Relaxed structures from a DFT study of these cases:
- interstitial F in RhAl (Pm-3m)
- off-center F on Rh's site in RhAl (Pm-3m)
- F on Al's site in RhAl (Pm-3m)

They can include metastable forms and reference structures, such as a clean host or a free molecule. Learned potentials proposed many of the starting structures, and made any amorphous part.

A periodic cell (Al108FRh108), relaxed in r2SCAN:
217
Lattice="8.9369 8.9369 8.9369 -8.9369 8.9369 -8.9369 -8.9369 8.9369 8.9369" pbc="T T T"
Rh -5.952 8.921 -5.942
Al -4.466 7.442 -4.463
Al -10.397 10.426 -4.456
Al -7.477 10.426 -4.456
Al -4.473 10.426 -4.465
Rh -5.958 8.936 -2.972
Rh -2.98 8.939 -2.98
Rh -11.916 11.917 -2.972
Rh -5.958 11.917 -2.972
Rh -2.98 11.913 -2.98
Rh -8.937 11.921 -2.911
Al -4.47 4.474 -1.495
Al -4.468 7.45 -1.487
Al -10.426 10.426 -1.474
Al -7.448 10.426 -1.474
Al -4.471 10.426 -1.489
Al -1.49 10.426 -1.492
Al -10.428 13.409 -1.476
Al -7.446 13.409 -1.476
Al -4.468 13.403 -1.487
Rh -2.985 2.995 -0.016
Rh -5.957 5.957 0.003
Rh -2.979 5.965 -0.001
Rh -5.956 8.936 0.004
Rh -2.981 8.941 0
Rh -11.918 11.916 0.004
Rh -8.937 11.92 0.018
Rh -5.956 11.916 0.004
Rh -2.981 11.912 0
Rh -11.917 14.895 0.003
Rh -8.937 14.901 0.006
Rh -5.957 14.895 0.003
Rh -2.979 14.887 -0.001
F 0 1.489 1.489
Al -4.464 4.471 1.489
Al -1.46 4.481 1.489
Al 1.46 4.481 1.489
Al -7.447 7.445 1.489
Al -4.466 7.448 1.489
Al -1.489 7.462 1.489
Al 1.489 7.462 1.489
Al -10.427 10.426 1.489
Al -7.447 10.426 1.489
Al -4.468 10.426 1.489
Al -1.49 10.426 1.489
Al 1.49 10.426 1.489
Al -10.427 13.408 1.489
Al -7.447 13.408 1.489
Al -4.466 13.404 1.489
Al -1.489 13.39 1.489
Al 1.489 13.39 1.489
Al -13.41 16.381 1.489
Al -10.427 16.386 1.489
Al -7.446 16.386 1.489
Al -4.464 16.381 1.489
Al -1.46 16.371 1.489
Al 1.46 16.371 1.489
Rh -2.985 2.995 2.995
Rh 2.985 2.995 2.995
Rh -5.957 5.957 2.976
Rh -2.979 5.965 2.98
Rh 0 6.026 2.984
Rh 2.979 5.965 2.98
Rh -5.956 8.936 2.975
Rh -2.981 8.941 2.979
Rh 2.981 8.941 2.979
Rh 0 8.955 2.983
Rh -11.918 11.916 2.975
Rh -8.937 11.92 2.961
Rh -5.956 11.916 2.975
Rh -2.981 11.912 2.979
Rh 0 11.898 2.983
Rh 2.981 11.912 2.979
Rh 0 14.827 2.984
Rh -11.917 14.895 2.976
Rh -8.937 14.901 2.973
Rh -5.957 14.895 2.976
Rh -2.979 14.887 2.98
Rh 2.979 14.887 2.98
Rh -11.914 17.872 2.981
Rh -8.937 17.876 2.976
Rh -5.959 17.872 2.981
Rh -2.985 17.858 2.995
Rh 0 3.162 3.162
Rh 0 17.691 3.162
Al -4.47 4.474 4.474
Al -1.499 4.51 4.51
Al 1.499 4.51 4.51
Al 4.47 4.474 4.474
Al -4.468 7.45 4.466
Al -1.491 7.461 4.472
Al 1.491 7.461 4.472
Al -10.426 10.426 4.453
Al -7.448 10.426 4.453
Al -4.471 10.426 4.468
Al -1.49 10.426 4.471
Al 1.49 10.426 4.471
Al -10.428 13.409 4.455
Al -7.446 13.409 4.455
Al -4.468 13.403 4.466
Al -1.491 13.392 4.472
Al 1.491 13.392 4.472
Al -1.499 16.343 4.51
Al 1.499 16.343 4.51
Al -10.427 16.39 4.463
Al -7.447 16.39 4.463
Al -4.47 16.379 4.474
Al -10.427 19.363 4.466
Al -7.446 19.363 4.466
Al -4.464 19.363 4.471
Rh -8.937 11.921 5.89
Rh -8.937 14.914 5.939
Rh -2.982 5.965 5.965
Rh 0 5.977 5.977
Rh 2.982 5.965 5.965
Rh -5.958 8.936 5.951
Rh -2.98 8.939 5.959
Rh 0 8.943 5.964
Rh 2.98 8.939 5.959
Rh -11.916 11.917 5.951
Rh -5.958 11.917 5.951
Rh -2.98 11.913 5.959
Rh 0 11.91 5.964
Rh 2.98 11.913 5.959
Rh -11.919 14.902 5.95
Rh -5.955 14.902 5.95
Rh -2.982 14.887 5.965
Rh 0 14.876 5.977
Rh 2.982 14.887 5.965
Rh -8.937 17.88 5.952
Rh -5.957 17.876 5.957
Rh -2.979 17.872 5.965
Rh 0 17.869 6.026
Rh -8.937 20.847 5.952
Rh -5.957 20.85 5.957
Al -4.466 7.442 7.442
Al 4.466 7.442 7.442
Al -10.397 10.426 7.435
Al -7.477 10.426 7.435
Al -4.473 10.426 7.444
Al -1.491 10.426 7.449
Al 1.491 10.426 7.449
Al 4.473 10.426 7.444
Al -10.436 13.447 7.406
Al -7.437 13.447 7.406
Al -4.466 13.411 7.442
Al -10.428 16.398 7.443
Al -7.446 16.398 7.443
Al -7.447 19.363 7.445
Al -4.466 19.363 7.448
Al -10.428 22.329 7.443
Al -7.446 22.329 7.443
Al -1.49 7.453 7.453
Al 1.49 7.453 7.453
Al -1.49 13.4 7.453
Al 1.49 13.4 7.453
Al -4.468 16.387 7.45
Al -1.491 16.38 7.461
Al 1.491 16.38 7.461
Al -4.468 22.339 7.45
Rh -8.937 12.099 8.754
Rh -5.952 8.921 8.921
Rh -2.978 8.935 8.935
Rh 0 8.939 8.939
Rh 2.978 8.935 8.935
Rh 5.952 8.921 8.921
Rh -5.952 11.932 8.921
Rh -2.978 11.918 8.935
Rh 0 11.913 8.939
Rh 2.978 11.918 8.935
Rh -5.958 14.902 8.936
Rh -2.98 14.894 8.939
Rh 0 14.888 8.943
Rh -8.937 14.963 8.932
Rh -8.937 17.892 8.933
Rh -5.956 17.878 8.936
Rh -2.981 17.873 8.941
Rh -8.937 20.834 8.933
Rh -5.956 20.849 8.936
Rh -8.937 23.764 8.932
Rh -5.958 23.824 8.936
Rh 0 17.869 8.955
Al -7.167 10.426 10.426
Al -4.431 10.426 10.426
Al -1.488 10.426 10.426
Al 1.488 10.426 10.426
Al 4.431 10.426 10.426
Al 7.167 10.426 10.426
Al -4.473 13.408 10.426
Al -1.491 13.403 10.426
Al 1.491 13.403 10.426
Al -4.471 16.385 10.426
Al -1.49 16.382 10.426
Al -4.468 19.363 10.426
Al -4.471 22.341 10.426
Rh -2.978 11.918 11.918
Rh 0 11.913 11.913
Rh 2.978 11.918 11.918
Rh -2.98 14.894 11.913
Rh 0 14.888 11.91
Rh -2.981 17.873 11.912
Rh 0 17.869 11.898
Al -1.49 13.4 13.4
Al 1.49 13.4 13.4
Al -4.468 16.387 13.403
Al -1.491 16.38 13.392
Al 1.491 16.38 13.392
Al -4.466 19.363 13.404
Al -4.468 22.339 13.403
Rh 0 17.869 14.827
Rh -2.982 14.887 14.887
Rh 0 14.876 14.876
Rh 2.982 14.887 14.887
Rh -2.979 17.872 14.887
Al -1.499 16.343 16.343
Al 1.499 16.343 16.343
Rh 0 17.691 17.691

A periodic cell (Al108FRh107), relaxed in r2SCAN:
216
Lattice="8.9369 8.9369 8.9369 -8.9369 8.9369 -8.9369 -8.9369 8.9369 8.9369" pbc="T T T"
Rh -5.975 8.931 -5.976
Al -4.468 4.468 -4.469
Al -4.478 7.452 -4.477
Al -10.418 10.416 -4.468
Al -7.456 10.416 -4.468
Al -4.48 10.422 -4.48
Rh -5.955 5.953 -2.972
Rh -2.982 5.965 -2.984
Rh -5.955 8.935 -2.977
Rh -2.981 8.94 -2.982
Rh -11.914 11.913 -2.981
Rh -8.937 11.916 -2.981
Rh -5.96 11.913 -2.981
Rh -2.981 11.916 -2.981
Rh -8.937 8.936 -2.897
Al -4.459 4.46 -1.485
Al -4.468 7.448 -1.489
Al -10.426 10.425 -1.481
Al -7.447 10.425 -1.481
Al -4.469 10.428 -1.491
Al -1.49 10.43 -1.492
Al -13.409 13.41 -1.491
Al -10.426 13.402 -1.493
Al -7.448 13.402 -1.493
Al -4.464 13.41 -1.491
Al -1.487 13.41 -1.486
Rh -2.962 2.961 -0.006
Rh -5.956 5.955 0.003
Rh -2.982 5.96 -0.001
Rh 0 6.04 -0.001
Rh -5.955 8.936 0.004
Rh -2.982 8.941 -0.001
Rh -11.916 11.915 -0.001
Rh -8.937 11.917 0.002
Rh -5.957 11.915 -0.001
Rh -2.981 11.918 -0.001
Rh 0 11.894 -0.001
Rh -14.898 14.899 -0.002
Rh -11.914 14.891 -0.002
Rh -8.937 14.891 -0.004
Rh -5.96 14.891 -0.002
Rh -2.976 14.899 -0.002
Rh 0 14.859 0.006
F 0 0.494 0.494
Al -4.457 4.457 1.485
Al -1.481 4.468 1.48
Al 1.481 4.468 1.48
Al -7.446 7.445 1.493
Al -4.467 7.446 1.491
Al -1.49 7.456 1.489
Al 1.49 7.456 1.489
Al -10.427 10.426 1.491
Al -7.447 10.426 1.491
Al -4.468 10.427 1.49
Al -1.49 10.428 1.489
Al 1.49 10.428 1.489
Al -13.41 13.411 1.486
Al -10.427 13.405 1.488
Al -7.447 13.405 1.488
Al -4.463 13.411 1.486
Al -1.486 13.403 1.487
Al 1.486 13.403 1.487
Al -13.401 16.387 1.485
Al -10.423 16.384 1.487
Al -7.45 16.384 1.487
Al -4.472 16.387 1.485
Al -1.463 16.393 1.464
Al 1.463 16.393 1.464
Rh 0 2.941 2.941
Rh -5.956 5.956 2.979
Rh -2.977 5.955 2.976
Rh 0 5.956 2.979
Rh 2.977 5.955 2.976
Rh -8.937 8.936 2.958
Rh -5.955 8.936 2.981
Rh -2.98 8.936 2.979
Rh 0 8.939 2.98
Rh 2.98 8.936 2.979
Rh -11.917 11.917 2.975
Rh -8.937 11.919 2.977
Rh -5.957 11.917 2.975
Rh -2.98 11.912 2.98
Rh 0 11.914 2.983
Rh 2.98 11.912 2.98
Rh -11.914 14.895 2.977
Rh -8.937 14.897 2.975
Rh -5.959 14.895 2.977
Rh -2.981 14.888 2.98
Rh 0 14.886 2.981
Rh 2.981 14.888 2.98
Rh -11.918 17.874 2.98
Rh -8.937 17.875 2.979
Rh -5.956 17.874 2.98
Rh -2.962 17.868 2.961
Rh 0 17.809 3.144
Al -4.465 4.465 4.465
Al -1.484 4.452 4.452
Al 1.484 4.452 4.452
Al 4.465 4.465 4.465
Al -4.472 7.446 4.473
Al -1.489 7.444 4.465
Al 1.489 7.444 4.465
Al 4.472 7.446 4.473
Al -7.45 7.451 4.473
Al -10.423 10.424 4.466
Al -7.451 10.424 4.466
Al -4.474 10.423 4.474
Al -1.49 10.425 4.469
Al 1.49 10.425 4.469
Al 4.474 10.423 4.474
Al -10.425 13.404 4.469
Al -7.449 13.404 4.469
Al -4.468 13.405 4.468
Al -1.488 13.406 4.467
Al 1.488 13.406 4.467
Al -10.428 16.388 4.465
Al -7.446 16.388 4.465
Al -4.459 16.389 4.46
Al -1.497 16.37 4.493
Al 1.497 16.37 4.493
Al -10.428 19.367 4.467
Al -7.445 19.367 4.467
Al -4.457 19.359 4.457
Rh -8.937 8.943 5.922
Rh -8.937 11.917 5.949
Rh -8.937 14.905 5.949
Rh -5.961 5.963 5.963
Rh -2.975 5.953 5.953
Rh 0 5.953 5.953
Rh 2.975 5.953 5.953
Rh 5.961 5.963 5.963
Rh -5.961 8.935 5.962
Rh -2.977 8.934 5.954
Rh 0 8.933 5.954
Rh 2.977 8.934 5.954
Rh 5.961 8.935 5.962
Rh -11.918 11.917 5.952
Rh -5.956 11.917 5.952
Rh -2.977 11.914 5.958
Rh 0 11.912 5.96
Rh 2.977 11.914 5.958
Rh -5.955 14.902 5.953
Rh -2.982 14.89 5.965
Rh 0 14.886 5.968
Rh -8.937 17.881 5.953
Rh -5.956 17.877 5.955
Rh -2.982 17.872 5.96
Rh -8.937 20.858 5.956
Rh -5.956 20.853 5.956
Al -4.461 7.446 7.446
Al -1.485 7.444 7.444
Al 1.485 7.444 7.444
Al 4.461 7.446 7.446
Al -1.486 10.424 7.447
Al 1.486 10.424 7.447
Al -10.434 13.43 7.433
Al -7.44 13.43 7.433
Al -10.428 16.397 7.444
Al -7.446 16.397 7.444
Al -4.468 16.385 7.448
Al -7.446 19.367 7.445
Al -4.467 19.365 7.446
Al -7.501 7.508 7.508
Al 7.501 7.508 7.508
Al -10.399 10.401 7.456
Al -7.474 10.401 7.456
Al -4.465 10.422 7.45
Al 4.465 10.422 7.45
Al -4.478 13.396 7.452
Al -1.491 13.402 7.451
Al 1.491 13.402 7.451
Al -1.491 16.381 7.46
Al 1.491 16.381 7.46
Al -7.45 22.347 7.451
Rh -5.888 8.923 8.923
Rh -2.936 8.935 8.935
Rh 0 8.935 8.935
Rh 2.936 8.935 8.935
Rh 5.888 8.923 8.923
Rh -5.975 11.897 8.931
Rh -2.981 11.917 8.938
Rh 0 11.916 8.939
Rh 2.981 11.917 8.938
Rh -8.937 12.081 8.872
Rh -5.955 14.897 8.935
Rh -2.981 14.892 8.94
Rh 0 14.89 8.944
Rh -8.937 17.895 8.935
Rh -5.955 17.878 8.936
Rh -2.982 17.873 8.941
Rh -5.955 20.855 8.936
Rh 0 17.871 8.958
Al -7.494 10.362 10.362
Al -4.471 10.418 10.418
Al -1.487 10.426 10.426
Al 1.487 10.426 10.426
Al 4.471 10.418 10.418
Al 7.494 10.362 10.362
Al -4.48 13.394 10.422
Al -1.492 13.404 10.43
Al 1.492 13.404 10.43
Al -4.469 16.383 10.428
Al -1.49 16.382 10.43
Al -4.468 19.364 10.427
Rh -5.964 11.906 11.906
Rh -2.98 11.915 11.915
Rh 0 11.918 11.918
Rh 2.98 11.915 11.915
Rh 5.964 11.906 11.906
Rh -2.981 14.893 11.916
Rh 0 14.892 11.921
Rh -2.981 17.873 11.918
Al -1.489 13.414 13.414
Al 1.489 13.414 13.414
Al -1.487 16.388 13.41
Rh 0 14.908 14.908

A periodic cell (Al107FRh108), relaxed in r2SCAN:
216
Lattice="8.9369 8.9369 8.9369 -8.9369 8.9369 -8.9369 -8.9369 8.9369 8.9369" pbc="T T T"
Al -7.447 7.496 -7.447
Rh -5.92 8.899 -5.92
Al -4.469 4.471 -4.469
Al -7.447 7.457 -4.478
Al -4.481 7.46 -4.481
Al -10.417 10.426 -4.478
Al -7.447 10.426 -4.517
Al -4.478 10.426 -4.478
Rh -2.978 2.979 -2.978
Rh -5.958 5.959 -2.98
Rh -2.979 5.958 -2.979
Rh -8.933 8.94 -2.958
Rh -5.961 8.94 -2.958
Rh -2.98 8.937 -2.98
Rh -11.915 11.916 -2.98
Rh -8.933 11.912 -2.958
Rh -5.961 11.912 -2.958
Rh -2.98 11.916 -2.98
Al -1.48 1.489 -1.48
Al -4.466 4.468 -1.489
Al -1.477 4.456 -1.477
Al -7.447 7.449 -1.489
Al -4.469 7.448 -1.492
Al -1.489 7.445 -1.489
Al -10.425 10.426 -1.489
Al -7.447 10.426 -1.486
Al -4.47 10.426 -1.489
Al -1.492 10.426 -1.492
Al -13.406 13.408 -1.489
Al -10.425 13.404 -1.492
Al -7.447 13.404 -1.489
Al -4.469 13.404 -1.492
Al -1.489 13.408 -1.489
Rh -0.038 3.017 -0.038
Rh -5.958 5.958 0
Rh -2.978 5.957 0
Rh 0.003 5.979 0.003
Rh -5.957 8.936 0.007
Rh -2.979 8.937 0
Rh -0.001 8.943 -0.001
Rh -11.916 11.916 0
Rh -8.938 11.917 0.007
Rh -5.957 11.917 0.007
Rh -2.979 11.916 0
Rh -0.001 11.909 -0.001
Rh -11.916 14.895 0
Rh -8.937 14.895 0
Rh -5.958 14.895 0
Rh -2.978 14.895 0
Rh 0.003 14.874 0.003
Al -1.441 1.489 1.489
F 1.489 1.489 1.489
Al 1.489 4.42 1.489
Al -4.469 4.467 1.489
Al -1.48 4.459 1.489
Al -7.447 7.446 1.489
Al -4.466 7.445 1.489
Al -1.488 7.448 1.489
Al 1.489 7.45 1.489
Al -10.427 10.426 1.489
Al -7.447 10.426 1.489
Al -4.467 10.426 1.489
Al -1.49 10.426 1.489
Al 1.489 10.426 1.489
Al -13.407 13.405 1.489
Al -10.429 13.408 1.489
Al -7.447 13.406 1.489
Al -4.466 13.408 1.489
Al -1.488 13.405 1.489
Al 1.489 13.402 1.489
Al -13.415 16.394 1.489
Al -10.426 16.386 1.489
Al -7.447 16.383 1.489
Al -4.469 16.386 1.489
Al -1.48 16.394 1.489
Rh -0.038 3.017 3.017
Rh 3.017 3.017 3.017
Rh -5.958 5.958 2.979
Rh -2.978 5.957 2.979
Rh 0.003 5.979 2.975
Rh 2.975 5.979 2.975
Rh -5.957 8.936 2.972
Rh -2.979 8.937 2.979
Rh -0.001 8.943 2.98
Rh 2.98 8.943 2.98
Rh -11.916 11.916 2.979
Rh -8.938 11.917 2.972
Rh -5.957 11.917 2.972
Rh -2.979 11.916 2.979
Rh -0.001 11.909 2.98
Rh 2.98 11.909 2.98
Rh -11.916 14.895 2.979
Rh -8.937 14.895 2.979
Rh -5.958 14.895 2.979
Rh -2.978 14.895 2.979
Rh 0.003 14.874 2.975
Rh 2.975 14.874 2.975
Rh -0.038 17.836 3.017
Rh -11.895 17.877 2.975
Rh -8.93 17.873 2.98
Rh -5.964 17.873 2.98
Rh -3 17.877 2.975
Al -4.466 4.468 4.468
Al -1.477 4.456 4.456
Al 1.489 4.459 4.459
Al 4.456 4.456 4.456
Al -7.447 7.449 4.468
Al -4.469 7.448 4.471
Al -1.489 7.445 4.468
Al 1.489 7.448 4.467
Al 4.468 7.445 4.468
Al -10.425 10.426 4.468
Al -7.447 10.426 4.465
Al -4.47 10.426 4.468
Al -1.492 10.426 4.471
Al 1.489 10.426 4.469
Al 4.471 10.426 4.471
Al -10.425 13.404 4.471
Al -7.447 13.404 4.468
Al -4.469 13.404 4.471
Al -1.489 13.408 4.468
Al 1.489 13.405 4.467
Al -10.429 16.385 4.468
Al -7.447 16.382 4.471
Al -4.466 16.385 4.468
Al -1.477 16.397 4.456
Al -10.426 19.363 4.467
Al -7.447 19.363 4.469
Al -4.469 19.363 4.467
Rh -8.933 8.94 5.937
Rh -5.961 8.94 5.937
Rh -8.933 11.912 5.937
Rh -5.961 11.912 5.937
Rh -5.958 5.959 5.959
Rh -2.979 5.958 5.958
Rh 0 5.957 5.957
Rh 2.979 5.957 5.957
Rh 5.958 5.958 5.958
Rh -2.98 8.937 5.959
Rh 0 8.937 5.958
Rh 2.979 8.937 5.958
Rh 5.959 8.937 5.959
Rh -2.98 11.916 5.959
Rh 0 11.916 5.958
Rh 2.979 11.916 5.958
Rh -8.937 14.894 5.959
Rh -5.958 14.894 5.959
Rh -2.979 14.895 5.958
Rh 0 14.895 5.957
Rh -8.937 17.874 5.958
Rh -5.958 17.874 5.958
Rh -2.978 17.874 5.957
Rh -8.937 20.853 5.958
Rh -5.958 20.853 5.958
Al -1.492 7.448 7.448
Al 1.489 7.445 7.445
Al 4.471 7.448 7.448
Al -1.489 10.426 7.449
Al 1.489 10.426 7.446
Al 4.468 10.426 7.449
Al -1.492 13.404 7.448
Al 1.489 13.408 7.445
Al -7.447 16.384 7.449
Al -4.469 16.382 7.448
Al -1.489 16.385 7.445
Al -7.447 19.363 7.446
Al -4.466 19.363 7.445
Al -7.447 22.342 7.449
Al -7.447 7.457 7.457
Al -4.481 7.46 7.46
Al 7.46 7.46 7.46
Al -7.447 10.426 7.496
Al -4.478 10.426 7.457
Al -7.447 13.395 7.457
Al -4.481 13.392 7.46
Rh -5.92 8.899 8.899
Rh -2.958 8.94 8.94
Rh 0.007 8.936 8.936
Rh 2.972 8.936 8.936
Rh 5.937 8.94 8.94
Rh 8.899 8.899 8.899
Rh -2.958 11.912 8.94
Rh 0.007 11.917 8.936
Rh 2.972 11.917 8.936
Rh 5.937 11.912 8.94
Rh -5.92 11.953 8.899
Rh -5.961 14.915 8.94
Rh -2.98 14.894 8.937
Rh 0 14.895 8.937
Rh -5.957 17.88 8.936
Rh -2.979 17.874 8.937
Rh -0.001 17.873 8.943
Rh -5.957 20.846 8.936
Rh -5.961 23.811 8.94
Al -4.517 10.426 10.426
Al -1.486 10.426 10.426
Al 1.489 10.426 10.426
Al 4.465 10.426 10.426
Al -4.478 13.395 10.426
Al -1.489 13.404 10.426
Al 1.489 13.406 10.426
Al -4.47 16.384 10.426
Al -1.492 16.382 10.426
Al -4.467 19.363 10.426
Rh -2.958 11.912 11.912
Rh 0.007 11.917 11.917
Rh 2.972 11.917 11.917
Rh 5.937 11.912 11.912
Rh -2.98 14.894 11.916
Rh 0 14.895 11.916
Rh -2.979 17.874 11.916
Rh -0.001 17.873 11.909
Al -1.492 13.404 13.404
Al 1.489 13.408 13.408
Al -1.489 16.385 13.408
Rh 0 14.895 14.895

A periodic cell (Al107FRh108), relaxed in r2SCAN:
216
Lattice="8.9369 8.9369 8.9369 -8.9369 8.9369 -8.9369 -8.9369 8.9369 8.9369" pbc="T T T"
Al -7.46 7.475 -7.447
Rh -5.972 8.915 -5.936
Al -4.47 4.469 -4.47
Al -4.493 7.466 -4.487
Al -10.392 10.426 -4.466
Al -7.46 10.426 -4.496
Al -4.499 10.426 -4.486
Rh -5.963 8.938 -2.96
Rh -2.987 8.94 -2.984
Rh -11.913 11.916 -2.976
Rh -5.963 11.915 -2.96
Rh -2.987 11.913 -2.984
Rh -8.935 11.92 -2.919
Al -4.458 4.464 -1.485
Al -4.47 7.449 -1.49
Al -10.423 10.426 -1.479
Al -7.451 10.426 -1.478
Al -4.473 10.426 -1.49
Al -13.406 13.406 -1.488
Al -10.429 13.411 -1.48
Al -7.447 13.411 -1.478
Al -4.47 13.404 -1.49
Rh -2.966 2.975 0.004
Rh -5.954 5.954 0.003
Rh -2.976 5.961 -0.001
Rh -5.957 8.935 0.007
Rh -2.981 8.939 -0.001
Rh -11.918 11.917 0.002
Rh -8.939 11.921 0.017
Rh -5.957 11.918 0.007
Rh -2.981 11.914 -0.001
Rh -11.924 14.9 0.003
Rh -8.939 14.903 0.006
Rh -5.954 14.899 0.003
Rh -2.976 14.892 -0.001
Al -1.461 1.489 1.489
F 0.358 1.489 1.489
Al 1.477 4.441 1.489
Al -4.453 4.463 1.489
Al -1.455 4.471 1.489
Al -4.465 7.445 1.489
Al -1.486 7.458 1.489
Al 1.486 7.459 1.489
Al -10.428 10.426 1.489
Al -7.448 10.426 1.489
Al -4.469 10.426 1.489
Al -1.491 10.426 1.489
Al 1.488 10.426 1.489
Al -10.432 13.412 1.489
Al -7.447 13.411 1.489
Al -4.465 13.408 1.489
Al -1.486 13.395 1.489
Al 1.486 13.393 1.489
Al -13.436 16.402 1.489
Al -10.436 16.391 1.489
Al -7.444 16.389 1.489
Al -4.453 16.39 1.489
Al -1.455 16.382 1.489
Rh -2.966 2.975 2.975
Rh 2.964 3.001 3.001
Rh -5.954 5.954 2.976
Rh -2.976 5.961 2.979
Rh 0.001 6.018 2.983
Rh 2.974 5.977 2.978
Rh -5.957 8.935 2.972
Rh -2.981 8.939 2.98
Rh 2.98 8.944 2.981
Rh -0.002 8.954 2.984
Rh -11.918 11.917 2.977
Rh -8.939 11.921 2.962
Rh -5.957 11.918 2.972
Rh -2.981 11.914 2.98
Rh -0.002 11.899 2.984
Rh 2.98 11.909 2.981
Rh 0.001 14.835 2.983
Rh -11.924 14.9 2.976
Rh -8.939 14.903 2.973
Rh -5.954 14.899 2.976
Rh -2.976 14.892 2.979
Rh 2.974 14.875 2.978
Rh -11.919 17.881 2.972
Rh -8.935 17.877 2.976
Rh -5.952 17.875 2.977
Rh -2.966 17.877 2.975
Rh -0.01 3.13 3.13
Rh -0.01 17.722 3.13
Al 4.443 4.45 4.45
Al -4.458 4.464 4.464
Al -1.488 4.494 4.494
Al 1.497 4.496 4.496
Al -4.47 7.449 4.469
Al 4.467 7.447 4.467
Al -1.492 7.457 4.474
Al 1.49 7.459 4.474
Al -10.423 10.426 4.458
Al -7.451 10.426 4.457
Al -4.473 10.426 4.469
Al -1.495 10.426 4.476
Al 1.49 10.426 4.474
Al 4.472 10.426 4.471
Al -10.429 13.411 4.459
Al -7.447 13.411 4.457
Al -4.47 13.404 4.469
Al -1.492 13.396 4.474
Al 1.49 13.394 4.474
Al -10.437 16.394 4.459
Al -7.444 16.39 4.462
Al -4.458 16.389 4.464
Al -1.488 16.359 4.494
Al 1.497 16.357 4.496
Al -10.436 19.363 4.461
Al -7.444 19.363 4.464
Al -4.453 19.363 4.463
Rh -5.963 8.938 5.939
Rh -8.935 11.92 5.898
Rh -5.963 11.915 5.939
Rh -11.922 14.903 5.95
Rh -8.938 14.912 5.941
Rh -8.939 17.879 5.949
Rh -8.939 20.847 5.949
Rh -2.985 5.966 5.966
Rh -0.001 5.975 5.975
Rh 2.982 5.965 5.965
Rh -2.987 8.94 5.963
Rh -0.002 8.942 5.966
Rh 2.982 8.94 5.962
Rh -11.913 11.916 5.955
Rh -2.987 11.913 5.963
Rh -0.002 11.91 5.966
Rh 2.982 11.913 5.962
Rh -5.954 14.902 5.951
Rh -2.985 14.887 5.966
Rh -0.001 14.877 5.975
Rh 2.982 14.888 5.965
Rh -5.954 17.877 5.954
Rh -2.976 17.873 5.961
Rh 0.001 17.869 6.018
Rh -5.954 20.85 5.954
Al -10.392 10.426 7.445
Al -10.425 13.431 7.422
Al -7.44 13.433 7.42
Al -10.429 16.394 7.441
Al -7.447 16.396 7.442
Al -4.47 16.384 7.449
Al -10.432 19.363 7.44
Al -7.447 19.363 7.441
Al -4.465 19.363 7.445
Al -10.429 22.333 7.441
Al -7.447 22.331 7.442
Al -4.493 7.466 7.466
Al -1.5 7.457 7.457
Al 1.492 7.454 7.454
Al 4.479 7.452 7.452
Al -7.46 10.426 7.475
Al -4.499 10.426 7.465
Al -1.499 10.426 7.455
Al 1.492 10.426 7.452
Al 4.484 10.426 7.453
Al -4.493 13.386 7.466
Al -1.5 13.395 7.457
Al 1.492 13.399 7.454
Al -1.492 16.378 7.457
Al 1.49 16.379 7.459
Rh -8.947 12.067 8.785
Rh -5.972 8.915 8.915
Rh -2.982 8.944 8.944
Rh 0.002 8.94 8.94
Rh 2.985 8.939 8.939
Rh 5.971 8.94 8.94
Rh -5.972 11.938 8.915
Rh -2.982 11.909 8.944
Rh 0.002 11.912 8.94
Rh 2.985 11.914 8.939
Rh -5.963 14.914 8.938
Rh -2.987 14.889 8.94
Rh -0.002 14.886 8.942
Rh -8.935 14.954 8.933
Rh -8.939 17.891 8.931
Rh -5.957 17.881 8.935
Rh -2.981 17.873 8.939
Rh -8.939 20.835 8.931
Rh -5.957 20.846 8.935
Rh -8.935 23.772 8.933
Rh -5.963 23.812 8.938
Rh -0.002 17.868 8.954
Al -4.572 10.426 10.426
Al -1.501 10.426 10.426
Al 1.493 10.426 10.426
Al 4.481 10.426 10.426
Al -4.499 13.387 10.426
Al -1.499 13.398 10.426
Al 1.492 13.401 10.426
Al -4.473 16.384 10.426
Al -1.495 16.377 10.426
Al 1.49 16.378 10.426
Al -4.469 19.363 10.426
Al -4.473 22.342 10.426
Rh -2.982 11.909 11.909
Rh 0.002 11.912 11.912
Rh 2.985 11.914 11.914
Rh -2.987 14.889 11.913
Rh -0.002 14.886 11.91
Rh -2.981 17.873 11.914
Rh -0.002 17.868 11.899
Al -1.5 13.395 13.395
Al 1.492 13.399 13.399
Al -1.492 16.378 13.396
Al 1.49 16.379 13.394
Rh 0.001 17.869 14.835
Rh -2.985 14.887 14.887
Rh -0.001 14.877 14.877
Rh 2.982 14.888 14.888
Rh -2.976 17.873 14.892
Al -1.488 16.359 16.359
Al 1.497 16.357 16.357
Rh -0.01 17.722 17.722
